Relaxed structures from a DFT study of H on O's site in a stack of monoclinic HfO2(001) between TiN(111) electrodes

They can include metastable forms and reference structures, such as a clean host or a free molecule. Learned potentials proposed many of the starting structures, and made any amorphous part.

A periodic cell (HHf72N60O143Ti80, net moment 0.4 μB), relaxed in r2SCAN:
356
Lattice="15.3412 0 0 0 10.3626 0 -0.6477 1.15 25.4566" pbc="T T T"
Ti 14.114 2.757 0.007
Ti 6.434 5.358 0.004
Ti 4.867 7.949 0.022
Ti 9.416 0.068 0.14
Ti 0.294 0.201 0.082
Ti 6.451 0.158 0.082
Ti 1.752 2.705 0.112
Ti 4.891 2.688 0.067
Ti 7.958 2.767 0.097
Ti 9.419 5.314 0.116
Ti 0.25 5.388 0.103
Ti 1.749 7.923 0.117
Ti 7.908 7.937 0.071
N 1.861 0.984 1.143
N 11.039 1 1.137
N 14.085 1.033 1.14
N 3.35 3.581 1.139
N 6.408 3.615 1.147
N 12.557 3.629 1.127
N 1.843 6.168 1.116
N 4.86 6.178 1.129
N 11.03 6.181 1.106
N 14.047 6.221 1.141
N 12.537 8.807 1.109
N 4.863 0.991 1.161
N 7.945 1.014 1.233
N 0.27 3.603 1.16
N 9.501 3.576 1.177
N 7.936 6.188 1.181
N 9.482 8.729 1.188
N 0.241 8.791 1.152
N 3.334 8.759 1.162
N 6.418 8.759 1.178
Ti 3.346 1.827 2.338
Ti 12.563 1.857 2.299
Ti 4.875 4.447 2.307
Ti 1.832 4.472 2.339
Ti 11.039 4.459 2.314
Ti 14.062 4.461 2.311
Ti 3.34 7.014 2.312
Ti 12.544 7.031 2.277
Ti 9.48 7.062 2.349
Ti 1.822 9.641 2.345
Ti 4.878 9.631 2.34
Ti 11.029 9.64 2.339
Ti 14.062 9.644 2.31
Ti 0.283 1.867 2.388
Ti 6.432 1.877 2.389
Ti 9.465 1.891 2.385
Ti 7.929 4.458 2.379
Ti 6.418 7.022 2.365
Ti 0.262 7.061 2.371
Ti 7.948 9.624 2.406
N 1.813 2.714 3.598
N 4.874 2.724 3.59
N 7.957 2.733 3.628
N 11.025 2.733 3.593
N 14.07 2.734 3.571
N 0.271 5.315 3.585
N 3.34 5.314 3.581
N 6.406 5.313 3.595
N 9.489 5.305 3.605
N 12.546 5.329 3.56
N 1.804 7.894 3.597
N 4.876 7.898 3.586
N 7.947 7.896 3.613
N 11.019 7.911 3.583
N 14.063 7.922 3.567
N 0.27 10.489 3.587
N 3.338 10.49 3.593
N 6.411 10.497 3.608
N 9.494 10.499 3.617
N 12.542 10.512 3.571
Ti 4.868 0.977 4.829
Ti 14.091 0.999 4.817
Ti 0.281 3.605 4.805
Ti 3.332 3.571 4.816
Ti 6.423 3.585 4.838
Ti 12.543 3.587 4.821
Ti 1.797 6.165 4.839
Ti 4.857 6.154 4.816
Ti 7.954 6.201 4.837
Ti 11.015 6.183 4.839
Ti 14.08 6.199 4.81
Ti 3.326 8.748 4.824
Ti 0.267 8.785 4.822
Ti 6.418 8.766 4.84
Ti 12.548 8.767 4.819
Ti 1.791 0.978 4.855
Ti 7.95 1.014 4.861
Ti 11.015 0.995 4.863
Ti 9.485 3.583 4.879
Ti 9.469 8.773 4.863
N 0.277 1.833 6.017
N 3.346 1.838 6.03
N 6.419 1.844 6.03
N 12.512 1.9 6.044
N 1.817 4.423 6.025
N 4.86 4.472 6.002
N 11.028 4.456 6.047
N 14.091 4.454 5.997
N 0.262 7.015 6.037
N 3.341 7.019 6.026
N 6.403 7.017 6.02
N 9.487 7.03 6.01
N 12.516 7.074 6.021
N 1.81 9.596 6.032
N 14.083 9.632 6.017
N 4.852 9.652 6.005
N 9.526 1.853 6.061
N 7.941 4.437 6.067
N 7.934 9.611 6.064
N 11.015 9.62 6.053
Ti 1.801 2.691 7.144
Ti 14.103 2.696 7.079
Ti 4.92 2.76 7.073
Ti 6.411 5.271 7.131
Ti 9.482 5.335 7.141
Ti 12.619 5.34 7.074
Ti 1.798 7.874 7.142
Ti 4.905 7.933 7.071
Ti 14.053 7.878 7.109
Ti 6.405 10.456 7.129
Ti 12.59 10.523 7.109
Ti 7.962 2.642 7.231
Ti 0.271 5.229 7.152
Ti 3.355 5.29 7.182
Ti 7.938 7.846 7.193
Ti 10.981 7.918 7.176
Ti 0.27 10.43 7.162
Ti 3.346 10.469 7.187
Ti 9.47 10.489 7.178
Ti 11.042 2.802 7.299
O 14.008 1.062 8.404
O 3.362 3.437 8.391
O 13.984 6.202 8.442
O 3.35 8.604 8.396
O 11.101 0.681 8.489
O 0.435 3.548 8.542
O 6.296 3.522 8.467
O 6.267 8.694 8.468
O 7.937 0.88 8.567
O 7.974 6.065 8.582
O 0.415 8.695 8.559
H 11.104 8.18 9.101
O 11.128 3.029 9.356
Hf 4.215 1.77 9.635
Hf 4.244 6.959 9.647
Hf 9.62 1.772 9.727
Hf 9.498 7.091 9.674
Hf 15.011 2.107 9.839
Hf 2.158 4.545 9.8
Hf 2.139 9.712 9.798
Hf 12.258 4.563 9.87
Hf 14.944 7.289 9.892
Hf 7.275 9.707 9.93
Hf 7.304 4.492 9.955
Hf 12.075 9.864 9.981
O 5.596 0.507 10.324
O 5.612 5.67 10.315
O 10.701 5.706 10.45
O 0.528 10.774 10.448
O 0.566 5.624 10.45
O 13.77 3.421 10.817
O 13.697 8.616 10.861
O 3.531 3.323 10.972
O 8.774 3.314 10.952
O 3.51 8.505 10.975
O 8.673 8.493 10.954
O 13.39 0.831 11.147
O 3.136 0.722 11.176
O 8.313 0.771 11.237
O 3.163 5.907 11.185
O 8.29 5.939 11.237
O 13.499 6.043 11.202
O 0.979 3.231 11.386
O 0.946 8.404 11.399
O 6.311 3.548 11.592
O 6.276 8.733 11.598
O 11.356 8.785 11.655
O 11.5 3.735 11.875
Hf 4.721 4.781 12.126
Hf 14.92 4.793 12.126
Hf 4.713 9.973 12.128
Hf 14.883 9.969 12.109
Hf 9.834 4.835 12.219
Hf 9.799 10.006 12.199
Hf 2.419 2.219 12.537
Hf 12.65 2.263 12.544
Hf 2.416 7.403 12.542
Hf 12.651 7.438 12.532
Hf 7.574 2.246 12.573
Hf 7.542 7.418 12.569
O 5.95 1.015 12.94
O 11.017 1.074 12.913
O 0.854 0.916 12.976
O 0.872 6.086 12.999
O 5.944 6.182 12.951
O 11.031 6.284 12.972
O 4.012 3.328 13.519
O 14.248 3.298 13.481
O 4.006 8.51 13.522
O 14.238 8.477 13.49
O 9.136 3.333 13.572
O 9.11 8.5 13.563
O 13.791 0.648 13.778
O 3.565 0.693 13.773
O 8.66 0.699 13.829
O 13.794 5.838 13.801
O 3.565 5.874 13.782
O 8.68 5.871 13.829
O 1.595 3.045 14.266
O 6.739 3.021 14.341
O 1.592 8.226 14.27
O 6.726 8.196 14.348
O 11.899 8.153 14.406
O 11.937 2.895 14.468
Hf -0.007 1.763 14.744
Hf 5.118 1.786 14.756
Hf 10.231 1.783 14.798
Hf -0.009 6.946 14.758
Hf 5.111 6.965 14.767
Hf 10.237 6.974 14.8
Hf 2.881 4.388 15.17
Hf 8.004 4.388 15.208
Hf 13.122 4.374 15.202
Hf 2.88 9.569 15.171
Hf 7.998 9.565 15.204
Hf 13.125 9.56 15.202
O 11.438 5.504 15.532
O 11.431 10.674 15.518
O 1.26 5.597 15.577
O 6.361 5.58 15.575
O 1.253 10.767 15.565
O 6.357 10.755 15.568
O 4.444 3.272 16.132
O 14.691 3.264 16.13
O 14.691 8.445 16.144
O 4.441 8.45 16.138
O 9.575 3.272 16.173
O 9.572 8.457 16.181
O 14.225 0.741 16.411
O 3.994 5.912 16.42
O 9.104 5.923 16.434
O 14.225 5.925 16.426
O 3.991 11.095 16.399
O 9.103 11.102 16.413
O 2.09 3.629 16.978
O 7.192 3.611 16.997
O 2.092 8.808 16.991
O 7.2 8.793 17.012
O 12.387 3.714 17.105
O 12.377 8.878 17.088
Hf 0.452 4.825 17.398
Hf 5.554 4.806 17.399
Hf 10.674 4.817 17.409
Hf 0.447 10 17.4
Hf 5.547 9.983 17.391
Hf 10.664 9.983 17.394
Hf 3.318 2.22 17.8
Hf 8.442 2.219 17.818
Hf 13.581 2.223 17.823
Hf 3.316 7.398 17.819
Hf 8.448 7.401 17.84
Hf 13.573 7.406 17.844
O 11.862 1.116 18.098
O 11.855 6.318 18.119
O 6.813 0.991 18.219
O 1.668 1.054 18.162
O 1.678 6.222 18.192
O 6.814 6.181 18.23
O -0.204 3.342 18.763
O 4.883 3.326 18.76
O 10.002 3.319 18.774
O -0.204 8.522 18.793
O 4.883 8.505 18.766
O 10.004 8.512 18.8
O 9.544 5.851 19.041
O 4.435 11.048 19.021
O 9.523 11.02 19.004
O 14.666 11.036 19.048
O 4.442 5.869 19.062
O 14.67 5.867 19.052
O 2.531 2.958 19.627
O 7.619 2.982 19.607
O 12.859 2.837 19.736
O 2.528 8.128 19.65
O 7.633 8.151 19.653
O 12.839 8.045 19.761
Hf 11.143 1.725 19.986
Hf 0.88 1.787 20.046
Hf 6.008 1.762 20.019
Hf 6.024 6.933 20.046
Hf 11.129 6.931 20.028
Hf 0.871 6.969 20.069
Hf 3.721 4.384 20.429
Hf 8.9 4.356 20.44
Hf 14.015 4.379 20.44
Hf 3.727 9.571 20.412
Hf 8.87 9.589 20.448
Hf 14.021 9.563 20.475
O 12.315 5.472 20.679
O 12.318 10.627 20.707
O 2.101 5.569 20.817
O 2.105 10.741 20.779
O 7.284 5.588 20.954
O 7.241 10.768 20.967
O 10.545 3.29 21.319
O 0.202 3.232 21.409
O 5.29 3.232 21.373
O 5.311 8.424 21.373
O 10.448 8.458 21.404
O 0.19 8.401 21.473
O 4.865 11.06 21.634
O 9.946 11.065 21.551
O 4.91 5.838 21.714
O -0.272 5.861 21.709
O 9.949 5.878 21.66
O -0.268 11.047 21.688
O 8.099 3.467 22.17
O 2.924 3.655 22.23
O 7.992 8.712 22.293
O 2.981 8.873 22.26
O 13.261 3.831 22.358
O 13.268 9.055 22.479
Hf 6.43 4.594 22.624
Hf 1.27 4.756 22.719
Hf 11.525 4.774 22.683
Hf 1.313 9.95 22.739
Hf 6.311 9.861 22.664
Hf 11.451 9.926 22.697
Hf 14.046 2.04 22.86
Hf 4.03 2.147 22.946
Hf 9.673 2.296 22.942
Hf 4.1 7.326 22.932
Hf 14.083 7.259 22.916
Hf 9.39 7.452 22.939
O 12.119 1.462 23.113
O 12.182 6.608 23.179
O 2.268 1.25 23.336
O 2.479 6.269 23.326
O 5.674 3.112 24.071
O 5.723 8.296 24.09
O -0.116 3.061 24.193
O 7.361 5.62 24.157
O 4.539 10.789 24.233
O 7.261 10.778 24.239
O 10.127 10.925 24.238
O 8.724 2.948 24.549
Ti 11.939 1.291 25.254
Ti 2.663 6.4 25.341
Ti 11.93 6.483 25.275
Ti 2.693 1.185 25.361
Ti 10.393 3.88 25.426
Ti 10.349 9.091 25.412
Ti 13.441 9.118 25.421
